Relaxed structures: amorphous SiO2/HfO2 with an oxide layer of 75% Ba and 25% Sm

Each slab has the added oxide between SiO2 below and HfO2 above. Learned potentials melted, quenched and relaxed it. DFT then relaxed only its middle, for up to 12 steps.

A slab (Ba6Hf24O105Si24Sm2), relaxed in r2SCAN:
161
Lattice="10.5 0 0 0 10.5 0 0 0 30" pbc="T T F"
O 6.786 10.088 5.409
O 1.712 0.873 5.537
O 9.535 0.22 5.614
O 4.285 0.281 5.602
O 4.627 8.132 5.668
O 4.343 5.45 5.916
O 7.779 2.079 5.968
O 3.583 2.873 5.961
O 2.183 6.984 5.984
Si 5.308 9.598 6.02
Si 8.001 0.454 6.147
Si 3.167 1.306 6.17
Si 0.483 0.132 6.349
O 9.868 6.897 6.293
Si 3.774 6.914 6.38
O 8.024 4.979 6.56
O 0.832 9.074 6.622
Si 4.42 4.039 6.744
Si 0.841 7.464 6.771
Si 7.532 3.424 6.892
O 5.934 3.531 6.95
Si 8.569 6.41 7.183
O 7.524 7.674 7.424
O 5.565 9.463 7.617
O 7.997 10.326 7.676
O 0.487 0.898 7.796
O 3.092 1.121 7.775
O 3.866 6.94 8.024
O 8.294 2.97 8.243
Si 7.041 9.083 8.178
O 3.903 4.361 8.258
O 1.005 6.893 8.295
Si 1.804 0.98 8.74
O 9.058 6.115 8.693
Si 3.947 5.738 9.131
Si 10.284 6.956 9.383
Si 7.794 2.447 9.688
O 9.861 8.448 9.747
O 6.904 8.834 9.725
O 2.153 10.221 9.71
O 1.616 2.246 9.788
O 5.38 5.788 9.972
O 7.404 0.864 10.139
O 6.232 2.879 10.072
O 4.6 0.593 10.284
O 2.829 5.826 10.284
Si 5.921 1.39 10.72
O 8.965 2.804 10.736
O 0.139 6.18 10.756
Si 3.231 10.421 10.909
Sm 8.379 8.998 11.225
Si 1.856 2.437 11.384
Si 5.873 5.94 11.52
O 2.775 3.694 11.781
Si 2.938 5.315 11.817
O 3.43 9.167 11.843
O 2.583 1.077 11.922
O 7.045 4.888 12.022
O 6.47 7.362 11.962
Si 9.402 2.331 12.213
O 5.985 1.335 12.322
O 0.501 2.518 12.273
Si 0.256 6.537 12.328
O 4.443 5.667 12.393
O 9.06 0.751 12.555
O 1.763 5.968 12.732
O 10.498 8.04 12.82
O 9.545 5.667 13.02
Si 8.151 4.837 13.232
Sm 5.195 8.854 13.157
O 8.667 3.26 13.316
O 7.617 9.249 13.498
Si 8.435 0.055 13.977
Si 5.799 1.53 13.951
Ba 1.616 9.843 14.077
O 4.745 0.379 14.389
O 7.311 1.097 14.519
O 5.506 2.984 14.495
O 7.613 5.305 14.662
O 4.157 7.962 14.751
O 9.618 10.222 14.969
Ba 8.841 7.566 15.413
Ba 5.157 5.67 15.477
Ba 3.705 2.466 16.336
Ba 7.99 2.843 16.265
O 1.989 0.489 16.657
Ba 4.613 9.442 16.735
O 1.925 4.205 16.795
O 6.728 7.671 16.892
O 6.149 0.967 17.326
O 6.128 4.178 17.358
O 0.162 2.425 18.436
Hf 1.386 0.673 18.503
Hf 1.478 4.239 18.617
O 8.246 5.931 18.724
O 0.4 6.123 18.691
O 0.39 9.264 18.654
O 8.222 9.518 18.744
O 2.763 2.364 18.772
O 2.909 6.012 18.813
Hf 7.102 7.72 18.816
O 2.9 9.446 18.833
O 7.844 2.51 18.96
Hf 6.871 0.582 19.064
Hf 6.825 4.451 19.14
Hf 1.587 7.7 19.256
O 5.698 9.157 19.298
O 5.788 6.335 19.561
O 5.233 0.964 20.192
Hf 9.478 2.446 20.247
O 5.183 3.953 20.177
O 0.107 0.718 20.317
O 0.07 4.168 20.332
Hf 9.544 5.938 20.336
Hf 9.543 9.476 20.331
Hf 3.867 2.439 20.43
Hf 4.071 5.777 20.376
Hf 4.091 9.653 20.4
O 0.272 7.71 20.732
O 8.18 7.718 20.746
O 8.129 0.651 20.837
O 2.755 4.204 20.821
O 3.121 7.719 20.797
O 2.799 0.684 20.879
O 8.106 4.306 20.852
O 4.044 2.462 22.492
O 9.295 2.458 22.488
O 4.044 5.961 22.49
O 9.293 5.957 22.489
O 4.044 9.459 22.491
O 9.293 9.457 22.489
O 1.516 2.458 22.687
O 6.766 2.458 22.686
O 1.516 5.96 22.686
O 6.765 5.958 22.684
O 1.516 9.46 22.686
O 6.765 9.458 22.684
Hf 2.628 0.709 22.975
Hf 7.878 0.708 22.971
Hf 2.629 4.211 22.975
Hf 7.879 4.208 22.971
Hf 2.63 7.71 22.974
Hf 7.878 7.709 22.971
Hf 0.041 2.458 24.075
Hf 5.293 2.458 24.076
Hf 0.041 5.957 24.074
Hf 5.292 5.957 24.075
Hf 0.042 9.457 24.075
Hf 5.292 9.457 24.075
O 3.995 0.711 24.449
O 9.244 0.711 24.446
O 9.245 4.21 24.447
O 3.995 7.711 24.45
O 9.244 7.709 24.446
O 1.187 0.707 24.498
O 6.437 0.708 24.497
O 1.185 4.208 24.497
O 3.995 4.215 24.45
O 6.437 4.207 24.497
O 1.187 7.708 24.498
O 6.438 7.707 24.494

A slab (Ba6Hf24O105Si24Sm2), relaxed in r2SCAN:
161
Lattice="10.5 0 0 0 10.5 0 0 0 29" pbc="T T F"
O 10.209 9.089 5.046
O 7.659 10.104 5.036
O 9.969 1.146 5.133
O 5.078 9.391 5.111
O 5.818 1.536 5.151
O 4.571 6.675 5.227
O 2.568 8.235 5.246
O 1.618 2.688 5.396
Si 6.171 0 5.612
O 4.926 4.071 5.597
O 2.42 5.132 5.637
Si 9.177 10.267 5.566
Si 4.148 8.184 5.7
O 7.561 3.459 5.785
Si 1.2 8.951 5.76
O 1.77 10.483 5.772
Si 0.911 1.338 5.902
Si 6.017 2.934 5.99
Si 4.015 5.354 6.015
Si 1.333 4.062 6.231
O 10.188 4.301 6.237
Si 8.727 3.839 6.875
O 0.701 8.116 7.064
O 6.209 0.022 7.242
O 9.097 10.41 7.206
O 4.386 8.223 7.323
O 0.667 1.459 7.502
O 5.759 2.565 7.561
O 4.184 5.686 7.624
O 8.077 5.046 7.736
O 8.884 2.545 7.848
O 1.819 3.884 7.752
Si 9.695 1.157 8.092
Si 5.887 1.155 8.352
Si 4.749 7.035 8.383
O 6.361 6.863 8.593
Si 0.97 7.788 8.599
O 1.687 6.332 8.811
O 9.873 7.698 8.889
Si 1.808 4.734 9.138
Si 7.339 5.65 9.065
O 4.574 0.744 9.181
O 7.107 1.247 9.444
O 9.912 0.739 9.617
O 1.493 8.883 9.657
O 4.077 7.411 9.826
O 3.163 4.213 9.886
O 6.451 4.596 9.931
O 0.61 4.369 10.194
O 8.354 6.2 10.196
Si 8.989 7.711 10.217
O 7.914 8.791 10.561
Si 4.425 0.564 10.772
Si 7.192 1.276 11.059
Si 10.077 0.833 11.204
Si 0.985 8.665 11.214
O 3.726 9.702 11.199
O 3.529 1.834 11.26
Si 3.44 3.478 11.3
Si 3.783 8.04 11.324
O 10.176 7.744 11.409
Si 6.386 4.269 11.528
O 5.847 0.532 11.576
O 7.122 2.794 11.625
O 0.176 2.241 11.662
Si 0.592 3.835 11.749
O 8.547 0.734 11.794
O 0.587 10.168 11.774
O 4.802 4.059 11.895
O 2.226 7.886 11.897
O 2.177 3.804 12.26
O 4.76 7.507 12.43
O 6.968 5.165 12.694
Ba 7.205 7.811 12.835
O 10.284 4.556 12.886
Ba 2.708 0.754 13.796
Ba 8.486 3.082 13.998
O 3.87 2.75 14.463
Ba 4.823 5.446 14.602
O 0.422 1.8 14.772
Ba 1.23 4.202 15.245
O 6.273 7.521 15.234
O 5.182 0.441 15.351
O 6.576 3.301 15.843
Hf 4.868 2.256 16.067
O 3.19 7.183 16.138
O 9.118 4.432 16.246
Sm 4.868 8.916 16.167
O 2.618 0.008 16.433
Sm 0.318 0.513 16.475
O 3.556 3.995 16.661
O 8.974 9.719 16.772
Ba 8.194 7.139 16.861
Hf 7.921 3.569 17.498
O 9.234 1.815 17.741
O 6.505 9.182 17.875
O 3.998 1.84 18.04
O 6.646 1.771 17.951
O 6.842 5.19 18
O 1.346 5.356 17.971
Hf 2.571 7.113 17.958
O 1.276 8.873 18.019
O 1.411 1.9 18.136
Hf 7.963 0.181 18.176
O 3.9 8.673 18.414
Hf 2.805 0.11 18.463
Hf 2.887 3.758 18.464
O 3.885 5.797 18.773
O 9.458 3.854 19.233
O 9.568 7.138 19.228
O 9.522 0.03 19.51
Hf 10.479 2.053 19.523
Hf 5.452 1.893 19.621
Hf 5.663 5.258 19.602
Hf 0.136 5.45 19.618
Hf 5.533 8.99 19.63
Hf 0.161 8.803 19.658
O 4.316 3.587 19.831
O 4.313 0.167 19.867
O 1.52 0.065 20.077
O 6.844 0.1 20.062
O 6.784 3.527 20.106
O 1.405 3.649 20.082
O 1.527 7.137 20.082
O 6.375 7.15 20.061
O 0.315 1.865 21.73
O 5.566 1.867 21.734
O 0.32 5.368 21.732
O 5.569 5.366 21.733
O 0.318 8.87 21.733
O 5.569 8.869 21.734
O 2.844 1.867 21.932
O 8.094 1.866 21.929
O 2.847 5.365 21.93
O 8.097 5.367 21.927
O 2.847 8.867 21.93
O 8.095 8.867 21.937
Hf 1.733 0.116 22.215
Hf 6.983 0.117 22.219
Hf 1.733 3.617 22.217
Hf 6.982 3.616 22.216
Hf 1.735 7.116 22.216
Hf 6.984 7.116 22.218
Hf 4.318 1.866 23.321
Hf 9.57 1.865 23.317
Hf 4.321 5.365 23.32
Hf 9.569 5.365 23.318
Hf 4.32 8.867 23.319
Hf 9.573 8.865 23.321
O 0.368 0.117 23.69
O 3.175 0.117 23.743
O 5.617 0.118 23.692
O 8.427 0.118 23.745
O 0.365 3.616 23.687
O 3.174 3.617 23.745
O 5.616 3.615 23.69
O 8.425 3.616 23.74
O 0.367 7.118 23.689
O 3.177 7.117 23.742
O 5.617 7.115 23.691
O 8.426 7.114 23.744

A slab (Ba6Hf24O105Si24Sm2), relaxed in r2SCAN:
161
Lattice="10.5 0 0 0 10.5 0 0 0 30" pbc="T T F"
O 7.376 3.233 5.137
O 6.539 0.26 5.545
Si 7.037 1.801 5.922
O 9.09 5.178 6.037
O 6.461 5.6 6.091
Si 7.638 4.477 6.178
O 8.537 1.467 6.45
O 10.352 9.984 6.507
O 4.227 7.091 6.551
O 6.605 8.215 6.61
O 0.634 2.072 6.731
O 5.668 2.308 6.662
O 10.481 7.232 6.766
Si 6.073 9.755 6.762
Si 5.798 6.813 6.92
O 4.453 9.65 6.899
Si 9.944 0.983 7.037
O 2.06 8.692 7.032
O 3.15 3.108 7.127
O 0.946 4.693 7.139
Si 10.15 5.696 7.163
Si 0.469 8.68 7.283
Si 3.575 8.362 7.369
Si 1.544 3.213 7.468
O 7.687 3.846 7.676
Si 4.573 2.698 7.788
O 6.627 10.364 8.178
O 5.784 6.479 8.528
O 9.738 0.863 8.637
O 4.537 1.378 8.744
O 5.279 3.87 8.703
O 9.519 5.755 8.656
O 0.088 8.867 8.865
O 3.736 7.984 8.958
O 1.504 2.949 9.056
Si 6.876 3.673 9.061
Si 5.978 0.838 9.309
O 6.977 2.108 9.568
Si 9.817 10.088 9.657
Si 5.101 7.247 9.947
O 7.607 4.622 10.152
Si 9.069 5.355 10.155
O 8.508 9.397 10.249
Si 1.143 3.527 10.535
O 6.623 7.627 10.541
O 5.682 0.109 10.707
O 10.175 4.258 10.668
O 4.474 5.892 10.68
Ba 1.774 7.87 10.749
O 2.936 0.077 10.947
O 2.216 4.676 10.876
O 0.332 10.395 10.88
O 9.062 6.765 10.988
Si 8.008 8.096 11.207
O 4.374 8.327 11.156
O 1.252 2.231 11.498
Si 4.384 9.9 11.461
Si 1.562 0.655 11.676
Si 3.381 5.394 11.791
O 2.701 6.594 12.596
O 8.114 8.593 12.712
O 3.967 4.304 12.863
O 4.561 10.2 13.022
O 1.539 0.031 13.148
Ba 7.199 0.514 13.603
O 2.68 2.336 14.089
Si 3.416 3.707 14.256
Hf 3.17 0.413 14.534
Ba 10.362 8.229 14.604
O 2.475 4.869 14.865
O 10.312 5.643 15.023
O 5.089 0.966 15.112
Ba 4.059 6.875 15.053
O 4.706 3.623 15.19
O 2.972 9.031 15.216
O 7.096 2.507 15.373
Si 5.567 2.36 15.835
Si 1.185 5.39 15.806
O 8.565 9.871 15.966
O 1.698 6.816 16.424
O 2.643 0.776 16.494
O 0.56 9.671 16.564
Ba 8.711 4.043 16.696
O 1.045 4.278 16.984
Ba 6.186 9.717 17.033
Si 9.695 10.421 17.017
O 9.753 1.558 17.1
Hf 2.596 9.357 17.276
O 5.225 2.148 17.386
O 4.211 7.88 17.508
Sm 1.484 2.276 17.777
O 9.426 10.15 18.646
O 3.856 10.301 18.687
O 7.429 3.107 18.761
O 3.606 5.272 18.828
Sm 1.508 6.479 18.798
O 6.96 8.189 18.826
O 9.734 5.316 18.876
O 1.604 9.069 18.947
O 6.746 0.518 19.142
O 6.711 5.688 19.053
Hf 4.852 1.519 19.294
Hf 4.926 6.858 19.277
Hf 8.6 1.631 19.412
O 3.014 2.524 19.407
O 10.49 2.529 19.487
Hf 8.426 6.885 19.578
O 10.347 7.557 19.846
O 3.033 7.408 20.15
Hf 3.453 4.204 20.497
Hf 6.83 4.172 20.463
Hf 10.082 4.176 20.547
Hf 3.225 9.361 20.506
Hf 10.264 9.426 20.478
O 5.198 3.006 20.591
O 5.156 8.339 20.636
Hf 6.784 9.486 20.552
O 1.496 4.952 20.755
O 4.901 0.294 21.01
O 8.637 0.292 21
O 8.456 2.953 20.987
O 5.038 5.501 21.015
O 8.373 8.31 20.973
O 8.447 5.515 21.071
O 1.483 10.422 21.064
O 3.251 4.283 22.681
O 6.754 4.288 22.676
O 10.257 4.282 22.682
O 3.26 9.535 22.677
O 6.75 9.536 22.68
O 10.252 9.534 22.679
O 3.256 1.559 22.873
O 6.754 1.563 22.864
O 10.253 1.558 22.879
O 3.254 6.81 22.871
O 6.753 6.811 22.872
O 10.256 6.808 22.875
Hf 1.504 0.446 23.162
Hf 5.006 0.443 23.162
Hf 8.502 0.446 23.163
Hf 1.505 5.693 23.167
Hf 5.003 5.695 23.162
Hf 8.504 5.697 23.162
Hf 3.256 3.028 24.264
Hf 6.754 3.03 24.258
Hf 10.254 3.031 24.266
Hf 3.255 8.28 24.262
Hf 6.753 8.28 24.263
Hf 10.254 8.28 24.262
O 1.504 4.321 24.641
O 5.002 4.32 24.632
O 8.502 4.323 24.634
O 1.504 9.573 24.631
O 5.003 9.572 24.638
O 8.499 9.573 24.635
O 1.506 1.88 24.69
O 5.008 1.879 24.687
O 8.499 1.882 24.689
O 1.506 7.132 24.69
O 5.003 7.129 24.689
O 8.504 7.131 24.688

A slab (Ba6Hf24O105Si24Sm2), relaxed in r2SCAN:
161
Lattice="10.5 0 0 0 10.5 0 0 0 30" pbc="T T F"
O 6.931 1.698 5.322
O 7.755 9.486 5.546
O 6.355 4.455 5.551
O 8.863 3.273 5.671
O 6.727 7.056 5.821
O 9.401 7.14 5.909
Si 7.271 3.165 5.966
Si 6.895 0.259 6.123
O 5.298 10.439 6.125
O 0.881 2.665 6.159
O 4.234 6.1 6.236
Si 8.002 7.991 6.207
Si 5.842 5.8 6.367
O 1.516 6.285 6.374
O 3.029 1.208 6.743
Si 10.006 3.238 6.808
O 3.01 3.944 6.766
Si 10.464 6.344 6.915
Si 2.876 5.554 6.959
Si 2.219 2.569 7.077
Si 4.367 0.51 7.329
O 10.113 4.796 7.254
O 7.133 3.147 7.578
O 7.339 0.576 7.682
O 8.03 8.326 7.792
O 6.109 5.636 7.954
O 9.803 2.257 8.126
O 5.075 1.674 8.231
O 10.271 7.116 8.339
O 4.183 9.731 8.291
Si 6.678 1.872 8.449
O 2.779 5.827 8.559
O 1.797 2.549 8.657
Si 8.895 7.682 8.997
O 1.605 8.481 9.126
Si 0.394 2.063 9.315
Si 6.364 6.454 9.346
O 5.991 8.067 9.41
O 0.443 0.461 9.523
Si 2.33 7.063 9.554
Si 4.6 8.891 9.611
O 7.971 6.547 9.683
O 6.909 1.464 9.97
O 3.737 7.61 10.031
Si 0.636 9.446 10.018
O 9.643 8.736 10.066
O 5.575 5.489 10.347
O 0.109 2.954 10.637
O 1.639 6.471 10.89
O 4.308 9.882 10.863
O 1.527 9.702 11.418
Si 7.205 1.486 11.579
O 7.564 3.074 11.577
O 4.632 3.408 11.81
Si 5.186 4.93 11.799
Si 3.087 10.089 11.917
O 8.326 0.536 12.14
Si 0.096 3.63 12.13
O 3.186 1.156 12.338
O 3.891 5.772 12.306
Si 2.278 5.874 12.261
O 1.501 4.465 12.433
O 9.338 4.674 12.411
O 5.853 1.271 12.535
Si 7.805 4.122 12.745
O 6.546 5.197 12.672
Si 4.477 2.116 12.815
O 3.27 9.129 13.203
O 0.156 2.522 13.267
Ba 10.252 0.192 13.617
O 1.986 6.785 13.566
O 7.695 3.444 14.177
Si 2.621 8.106 14.31
O 4.248 2.511 14.351
Ba 1.707 3.263 15.069
O 1.38 8.747 15.092
O 3.886 7.797 15.326
O 7.112 9.239 15.518
Ba 6.593 1.343 15.659
Ba 9.4 7.899 15.917
Sm 8.177 4.451 16.047
O 1.234 1.066 16.096
O 6.868 6.414 16.127
Hf 5.802 8.008 16.131
O 10.258 5.398 16.21
O 9.152 2.251 16.384
O 6.511 3.633 17.157
Ba 2.628 9.643 17.25
Ba 4.437 4.76 17.329
Hf 10.424 1.348 17.554
O 10.244 9.674 17.702
O 5.234 8.643 17.926
O 1.019 3.311 18.068
Hf 0.019 5.086 18.14
O 6.22 1.325 18.292
O 1.296 6.622 18.498
O 8.683 4.435 18.588
O 9.124 6.92 18.745
O 1.646 1.022 19.035
O 8.861 1.551 19.023
Hf 7.188 2.988 18.968
O 5.251 6.297 19.113
Hf 10.418 8.403 19.27
O 5.148 3.438 19.518
O 1.811 8.611 19.788
Hf 5.364 8.287 19.919
Hf 1.571 3.022 20.114
Sm 5.137 1.113 20.2
O 6.848 9.729 20.237
O 2.98 4.662 20.253
O 0.373 4.77 20.253
O 3.913 9.743 20.27
Hf 8.539 5.875 20.467
Hf 1.859 6.372 20.479
Hf 8.437 0.412 20.574
O 7.101 4.527 20.613
Hf 5.097 5.116 20.645
O 10.226 9.897 20.584
Hf 1.899 10.467 20.685
O 3.104 1.873 21.009
O 7.127 1.914 21.011
O 3.738 7.089 21.032
O 6.996 7.142 20.968
O 10.415 7.148 21.031
O 0.216 1.988 21.087
O 1.749 0.667 22.661
O 5.252 0.668 22.66
O 8.747 0.661 22.658
O 1.743 5.916 22.659
O 5.25 5.918 22.656
O 8.752 5.911 22.657
O 1.75 3.192 22.849
O 5.249 3.194 22.847
O 1.749 8.442 22.85
O 5.249 8.444 22.848
O 8.751 8.438 22.849
O 8.749 3.187 22.853
Hf -0.001 2.073 23.141
Hf 3.499 2.077 23.142
Hf 6.998 2.074 23.143
Hf 3.498 7.328 23.139
Hf 6.998 7.325 23.137
Hf 10.499 7.322 23.143
Hf 1.749 4.66 24.241
Hf 5.249 4.661 24.238
Hf 8.749 4.659 24.241
Hf 1.749 9.909 24.242
Hf 5.25 9.91 24.241
Hf 8.749 9.908 24.241
O 3.499 0.701 24.612
O 7 0.701 24.617
O 10.497 0.699 24.613
O 10.496 5.949 24.617
O 3.497 5.952 24.609
O 6.998 5.952 24.609
O 0 3.508 24.667
O 3.5 3.511 24.667
O 6.996 3.511 24.667
O 0 8.758 24.669
O 3.5 8.76 24.669
O 6.998 8.759 24.664

A slab (Ba6Hf24O105Si24Sm2), relaxed in r2SCAN:
161
Lattice="10.5 0 0 0 10.5 0 0 0 30" pbc="T T F"
O 0.493 5.216 5.297
O 2.573 7.153 5.485
O 10.473 7.84 5.74
O 10.097 2.412 5.9
Si 1.056 6.641 5.922
O 5.292 7.533 6.004
O 3.752 9.564 6.037
O 7.954 8.522 6.15
Si 0.107 3.94 6.289
Si 3.743 7.962 6.337
O 7.368 5.939 6.364
O 5.491 1.182 6.503
Si 6.806 7.455 6.62
O 10.063 10.273 6.627
Si 9.496 8.738 6.692
O 2.925 1.389 6.776
Si 4.159 0.345 6.929
O 8.011 1.134 7.037
Si 9.605 1.288 7.009
O 1.523 3.655 6.993
O 6.892 3.44 7.157
O 9.396 4.462 7.227
Si 6.64 1.864 7.434
Si 7.82 4.749 7.39
O 1.114 6.364 7.514
Si 2.595 2.684 7.666
O 3.295 7.754 7.901
O 3.906 3.559 7.986
O 6.683 7.696 8.232
O 9.544 8.254 8.253
O 10.08 1.79 8.503
O 5.128 5.672 8.454
O 4.412 10.347 8.465
Si 2.109 6.927 8.646
O 7.615 5.301 8.908
O 6.284 1.548 9
O 2.072 2.208 9.103
Si 4.027 4.717 9.106
Si 6.416 6.373 9.116
O 2.701 5.63 9.373
Si 5.409 0.355 9.632
Si 0.592 2.1 9.77
O 1.074 7.702 9.762
Si 9.79 8.289 9.816
O 6.483 9.802 10.182
O 9.159 9.687 10.289
O 0.219 3.581 10.361
O 4.352 4.101 10.584
O 9.043 7.108 10.591
O 4.461 0.979 10.72
O 6.444 6.714 10.698
O 0.637 0.944 10.914
Si 7.78 10.027 11.174
Si 1.496 7.427 11.502
Si 7.773 7.15 11.653
O 7.914 0.965 11.814
Si 0.574 4.366 11.782
O 0.67 6.043 11.785
O 3.017 7.441 11.768
O 0.698 8.818 11.862
Ba 6.873 3.849 12.036
O 2.099 3.945 12.13
O 7.606 8.695 12.145
Si 3.708 3.943 12.166
Si 1.086 10.439 12.174
O 2.679 0.059 12.322
Si 4.094 0.84 12.284
O 4.07 2.425 12.696
O 9.987 3.881 12.837
O 7.835 6.144 12.85
O 4.47 4.973 13.091
O 5.152 10.448 13.059
O 0.389 0.282 13.537
Ba 4.73 7.755 13.606
Sm 9.14 1.607 13.71
O 6.922 2.633 14.206
O 8.172 0.09 14.919
Ba 9.663 5.445 14.941
Sm 5.989 0.517 15.08
O 9.111 3.034 15.507
Si 7.503 3.234 15.628
O 4.105 1.508 15.812
O 7.209 4.799 15.821
O 4.553 9.371 15.853
Ba 3.285 3.761 16.196
Ba 9.655 9.506 16.479
O 1.193 5.474 16.621
O 6.822 2.252 16.759
Hf 3.332 0.066 16.905
O 1.835 1.899 17.128
O 1.78 9.185 17.055
O 7.601 8.335 17.562
Ba 6.537 5.682 18.084
O 5.05 0.25 18.468
O 4.925 3.524 18.484
Hf 1.058 5.585 18.515
O 10.397 7.425 18.624
Hf 6.32 2.048 18.695
O 10.392 3.805 18.706
O 5.165 7.692 18.726
O 10.498 0.227 18.772
O 2.53 0.243 18.873
Hf 1.249 2.088 18.944
Hf 6.55 9.182 18.912
O 2.408 4.145 19.036
Hf 1.429 8.939 19.031
O 7.641 0.52 19.113
O 2.422 7.013 19.153
O 7.617 3.239 19.492
O 8.148 5.752 20.01
Hf 3.959 3.699 20.233
Hf 9.233 0.168 20.294
Hf 3.893 0.311 20.343
Hf 9.217 3.986 20.3
Hf 9.295 7.296 20.322
Hf 4.036 7.437 20.294
O 8.027 8.862 20.323
O 2.683 2.06 20.483
O 2.787 9.064 20.585
O 5.274 2.006 20.676
O 10.198 2.042 20.713
O 4.814 5.543 20.686
O 0.112 5.614 20.76
O 0.061 9.071 20.773
O 5.308 9.188 20.794
O 4.073 0.325 22.431
O 9.324 0.323 22.427
O 4.073 3.829 22.433
O 9.325 3.824 22.423
O 4.073 7.325 22.433
O 9.322 7.323 22.424
O 1.353 0.322 22.63
O 6.603 0.322 22.617
O 1.354 3.821 22.627
O 6.603 3.822 22.618
O 1.353 7.324 22.628
O 6.6 7.32 22.625
Hf 0.24 2.071 22.912
Hf 5.488 2.071 22.908
Hf 0.241 5.572 22.909
Hf 5.486 5.569 22.916
Hf 0.24 9.071 22.912
Hf 5.488 9.072 22.911
Hf 2.827 0.322 24.018
Hf 8.074 0.319 24.009
Hf 2.826 3.821 24.019
Hf 8.076 3.819 24.008
Hf 2.826 7.322 24.02
Hf 8.077 7.318 24.01
O 1.681 2.072 24.444
O 4.123 2.075 24.385
O 6.93 2.069 24.432
O 9.371 2.074 24.383
O 1.68 5.572 24.439
O 4.123 5.572 24.395
O 6.931 5.567 24.438
O 9.372 5.569 24.38
O 1.682 9.072 24.443
O 4.125 9.074 24.389
O 6.931 9.073 24.433
O 9.373 9.068 24.383

A slab (Ba6Hf24O105Si24Sm2), relaxed in r2SCAN:
161
Lattice="10.5 0 0 0 10.5 0 0 0 30" pbc="T T F"
O 1.396 0.926 5.39
O 4.021 1.155 5.431
O 2.792 8.955 5.437
O 6.609 2.054 5.585
O 0.823 3.657 5.695
Si 2.76 0.124 5.85
O 9.337 1.757 5.837
O 4.261 6.503 5.887
O 4.731 3.863 5.96
Si 0.438 2.083 6.08
Si 5.057 2.26 6.118
O 1.676 6.366 6.284
Si 2.963 7.455 6.267
O 9.622 5.495 6.496
Si 7.914 2.068 6.59
Si 0.707 5.04 6.634
Si 5.08 5.308 6.685
O 6.716 5.609 6.698
O 8.079 3.522 7.294
Si 8.201 5.135 7.267
O 2.84 0.066 7.469
O 0.707 1.94 7.662
O 5.08 1.998 7.731
O 3.342 8.028 7.744
O 7.493 1.018 7.781
O 5.368 9.921 8.044
O 1.086 4.467 8.146
O 4.499 5.243 8.214
Si 3.788 9.513 8.238
Si 6.01 0.874 8.46
O 8.447 5.785 8.724
Si 0.792 3.009 8.865
O 9.753 3.356 9.466
Si 4.771 5.51 9.79
O 3.377 9.243 9.812
Si 8.869 4.66 9.889
O 6.085 1.513 9.995
O 1.581 2.43 10.085
O 6.12 6.285 10.34
O 3.584 6.491 10.258
O 1.208 7.448 10.291
O 7.541 3.848 10.448
O 4.908 3.997 10.378
Si 2.744 7.854 10.514
Si 6.17 3.04 10.728
O 9.71 5.579 10.902
O 9.428 8.287 10.858
O 6.732 8.772 11.103
Si 10.433 7.036 11.276
Si 6.389 7.23 11.636
Ba 10.399 1.523 11.755
Si 8.252 8.724 11.88
O 2.965 8.304 12.07
O 6.014 2.653 12.301
Ba 5.027 0.064 12.397
O 7.777 7.211 12.533
O 5.17 7.119 12.651
O 8.545 10.024 12.709
O 0.206 6.911 12.819
O 2.897 5.851 13.157
Si 3.642 7.294 13.156
O 10.019 3.087 13.573
O 7.455 4.44 13.643
Si 6.185 3.543 13.722
O 2.708 3.205 13.76
O 4.931 4.549 14.005
Si 3.318 4.659 14.211
Sm 9.415 5.409 14.178
O 3.369 0.571 14.353
O 5.768 9.553 14.448
O 3.613 7.983 14.594
Si 2.664 1.933 14.813
O 5.985 2.379 14.852
Si 10.278 2.664 15.123
O 1.125 1.671 15.191
Ba 8.012 10.104 15.448
O 10.239 7.09 15.526
O 3.013 5.22 15.676
O 9.109 1.836 15.84
Hf 4.349 9.689 15.812
O 0.093 4.065 15.874
Sm 1.86 7.226 15.923
O 3.53 2.5 16.088
Si 5.158 2.283 16.29
O 8.241 5.599 16.258
Ba 5.825 6.227 16.327
O 5.328 0.766 16.748
O 2.62 9.105 16.893
O 5.661 3.483 17.238
O 5.357 8.647 17.211
Hf 9.488 6.713 17.336
O 8.461 8.434 17.39
Ba 8.419 3.375 17.852
O 0.898 7.456 17.896
Ba 1.866 3.699 18.001
O 10.225 5.164 18.633
O 3.661 5.426 18.793
O 6.79 5.511 18.764
O 7.081 0.076 18.884
Hf 1.895 8.926 18.932
O 3.432 10.484 18.918
Hf 5.242 9.424 19.059
O 0 9.921 19.058
Hf 5.232 4.134 19.207
Hf 8.533 9.142 19.242
O 3.925 2.716 19.507
O 3.818 8.089 19.648
O 9.052 7.284 19.786
O 9.013 1.956 19.956
O 1.471 2.061 20.013
O 6.678 8.216 19.958
O 6.576 2.963 20.061
Hf 0.032 5.962 20.442
O 1.493 7.438 20.367
Hf 0.043 0.863 20.541
Hf 3.277 1.161 20.499
Hf 7.191 6.334 20.491
Hf 3.276 6.359 20.513
Hf 7.188 1.229 20.572
O 5.257 0.165 20.893
O 1.767 4.982 20.987
O 5.249 5.376 20.962
O 1.803 10.188 21.026
O 8.741 5.111 21.077
O 8.704 10.177 21.078
O 0.001 1.024 22.665
O 3.511 1.024 22.667
O 7.001 1.024 22.668
O 0.005 6.275 22.665
O 3.509 6.273 22.666
O 7.003 6.274 22.666
O 0.005 3.744 22.854
O 3.507 3.743 22.856
O 7.01 3.744 22.858
O 0.001 8.995 22.868
O 3.505 8.994 22.865
O 6.999 8.993 22.867
Hf 1.757 4.858 23.143
Hf 5.258 4.861 23.143
Hf 8.757 4.859 23.144
Hf 1.753 10.106 23.149
Hf 5.253 10.111 23.154
Hf 8.75 10.107 23.151
Hf 0.003 2.271 24.248
Hf 3.505 2.272 24.25
Hf 7.005 2.273 24.252
Hf 0.002 7.518 24.254
Hf 3.503 7.519 24.254
Hf 7 7.518 24.255
O 1.753 0.972 24.621
O 5.254 0.976 24.631
O 8.751 0.973 24.624
O 1.753 6.219 24.621
O 5.254 6.221 24.625
O 8.754 6.221 24.623
O 1.754 3.414 24.668
O 5.256 3.418 24.669
O 8.758 3.417 24.674
O 1.753 8.662 24.677
O 5.25 8.665 24.683
O 8.749 8.662 24.679
